Relaxed surfaces of Mn4AsPo2 (I4/mmm)

Miller indices refer to the conventional cell with roughly a = 4.3 Å, c = 19.2 Å. A slab's termination, or an adsorbate's site, needn't be the most stable one. Unless it was free, the lattice is the bulk crystal's, which may come from another functional.

A (001) slab (2 As, 8 Mn and 4 Po atoms), relaxed in r2SCAN with the first 6 atoms held:
14
Lattice="4.3236 0 0 0 4.3236 0 0 0 30.3445" pbc="T T F"
Mn 2.162 0 11.822
Mn 0 2.162 11.822
Po 0 0 13.594
Po 2.162 2.162 16.75
Mn 2.162 0 18.523
Mn 0 2.162 18.523
Po 0 0 7.152
Mn 2.162 0 8.92
Mn 0 2.162 8.92
As 2.162 2.162 10.372
As 0 0 19.973
Mn 2.162 0 21.424
Mn 0 2.162 21.424
Po 2.162 2.162 23.193
